Relaxed point defects in Ni4Si (I4/m)

Each is one defect in a periodic cell, named by the atoms that it adds and removes. Nearby atoms may have rearranged, and its site needn't be the most stable one. Unless it was free, the lattice is the bulk crystal's, which may come from another functional.

One Ni vacancy (Ni59Si15, net moment 14.9 μB), relaxed in r2SCAN:
74
Lattice="-2.7125 8.1375 -5.3131 8.1375 2.7125 -5.3131 2.7125 -8.1375 -5.3131" pbc="T T T"
Ni 6.499 2.136 -14.169
Ni 7.57 4.337 -14.193
Ni 7.068 0.568 -12.394
Ni 4.862 1.622 -12.387
Ni 5.998 3.787 -12.399
Ni 8.703 -4.337 -10.626
Ni 4.33 -2.15 -10.626
Ni 2.141 -1.05 -10.626
Ni 7.576 -1.086 -10.626
Si 5.401 0.004 -10.626
Ni 3.222 1.16 -10.626
Ni 6.523 2.141 -10.626
Ni 4.37 3.295 -10.626
Ni 2.148 4.243 -10.626
Ni 7.56 4.349 -10.626
Si 5.426 5.444 -10.626
Ni 3.271 6.496 -10.626
Ni 7.059 -4.856 -8.853
Ni 4.854 -3.8 -8.854
Si 2.717 -2.719 -8.851
Si 8.135 -2.707 -8.859
Ni 0.577 -1.611 -8.856
Ni 5.985 -1.627 -8.856
Ni 3.776 -0.559 -8.866
Ni 1.617 0.621 -8.907
Ni 7.068 0.568 -8.858
Ni 4.862 1.622 -8.866
Ni 0.585 3.744 -8.865
Ni 5.998 3.787 -8.853
Ni 3.798 4.865 -8.857
Ni 1.62 5.969 -8.863
Ni 4.857 7.071 -8.857
Si 2.696 8.127 -8.852
Si 2.729 2.719 -8.845
Si 5.441 -5.419 -7.095
Ni 3.298 -4.394 -7.074
Ni 1.098 -3.287 -7.081
Ni 6.511 -3.272 -7.083
Ni 4.332 -2.169 -7.077
Ni 2.145 -1.075 -7.087
Ni 7.569 -1.067 -7.083
Si 0.005 -0.001 -7.092
Si 5.409 -0.011 -7.087
Ni 3.272 1.084 -7.094
Ni 1.065 2.131 -7.09
Ni 6.499 2.136 -7.083
Ni -1.083 3.276 -7.093
Ni 4.346 3.282 -7.087
Ni 2.141 4.337 -7.086
Ni 7.57 4.337 -7.06
Si 0.004 5.418 -7.089
Si 5.422 5.43 -7.081
Ni 3.272 6.511 -7.083
Ni 1.064 7.578 -7.073
Si 2.714 -8.105 -5.313
Ni 1.679 -4.868 -5.313
Si 2.74 -2.732 -5.313
Ni 0.589 -1.642 -5.313
Ni 3.785 -0.571 -5.313
Ni 1.625 0.57 -5.313
Ni 7.061 0.574 -5.313
Ni 4.851 1.627 -5.313
Si 2.712 2.708 -5.313
Ni 0.568 3.784 -5.313
Ni -1.619 4.867 -5.313
Ni 3.785 4.857 -5.313
Ni 1.098 -3.287 -3.545
Ni 2.145 -1.075 -3.539
Si 0.005 -0.001 -3.535
Ni 3.272 1.084 -3.533
Ni 1.065 2.131 -3.537
Ni -1.083 3.276 -3.533
Ni 0.577 -1.611 -1.77
Ni 1.617 0.621 -1.72

One Si vacancy (Ni60Si14, net moment 19.3 μB), relaxed in r2SCAN:
74
Lattice="-2.7125 8.1375 -5.3131 8.1375 2.7125 -5.3131 2.7125 -8.1375 -5.3131" pbc="T T T"
Ni 6.52 2.135 -14.194
Ni 7.56 4.33 -14.194
Ni 9.225 -0.562 -12.402
Ni 7.067 0.579 -12.408
Ni 4.863 1.625 -12.402
Ni 6.004 3.783 -12.408
Ni 8.739 -4.363 -10.626
Ni 4.33 -2.149 -10.626
Ni 7.568 -1.065 -10.626
Si 5.425 -0.002 -10.626
Ni 3.273 1.089 -10.626
Ni 1.062 2.111 -10.626
Ni 6.511 2.136 -10.626
Ni 4.36 3.282 -10.626
Ni 7.561 4.339 -10.626
Si 5.423 5.425 -10.626
Ni 3.276 6.52 -10.626
Ni 6.514 7.577 -10.626
Ni 7.073 -4.854 -8.864
Ni 4.86 -3.803 -8.854
Si 2.72 -2.728 -8.853
Si 8.13 -2.697 -8.853
Ni 0.577 -1.618 -8.881
Ni 5.99 -1.622 -8.854
Ni 3.777 -0.571 -8.864
Ni 9.225 -0.562 -8.85
Ni 1.618 0.577 -8.881
Ni 4.863 1.625 -8.85
Si 2.728 2.72 -8.853
Ni 0.571 3.777 -8.864
Ni 3.803 4.86 -8.854
Ni 1.622 5.99 -8.854
Ni 4.854 7.073 -8.864
Si 2.697 8.13 -8.853
Ni 7.067 0.579 -8.845
Ni 6.004 3.783 -8.845
Si 5.44 -5.417 -7.087
Ni 3.283 -4.36 -7.075
Ni 6.516 -3.278 -7.085
Ni 4.335 -2.147 -7.085
Ni 2.134 -1.07 -7.095
Ni 7.567 -1.065 -7.075
Si 0 0 -7.115
Si 5.41 -0.008 -7.087
Ni 3.275 1.088 -7.089
Ni 1.07 2.134 -7.095
Ni 6.52 2.135 -7.059
Ni -1.088 3.275 -7.089
Ni 4.36 3.283 -7.075
Ni 2.147 4.335 -7.085
Ni 7.56 4.33 -7.059
Si 0.008 5.41 -7.087
Si 5.417 5.44 -7.087
Ni 3.278 6.516 -7.085
Ni 1.065 7.567 -7.075
Ni 1.624 -4.864 -5.313
Ni 4.862 -3.807 -5.313
Si 2.714 -2.713 -5.313
Ni 0.577 -1.626 -5.313
Ni 3.778 -0.57 -5.313
Ni 1.626 0.577 -5.313
Ni 7.075 0.602 -5.313
Ni 4.864 1.624 -5.313
Si 2.713 2.714 -5.313
Ni 0.57 3.778 -5.313
Ni 3.807 4.862 -5.313
Ni -0.602 7.075 -5.313
Ni 2.134 -1.07 -3.532
Si 0 0 -3.512
Ni 3.275 1.088 -3.537
Ni 1.07 2.134 -3.532
Ni -1.088 3.275 -3.537
Ni 0.577 -1.618 -1.745
Ni 1.618 0.577 -1.745
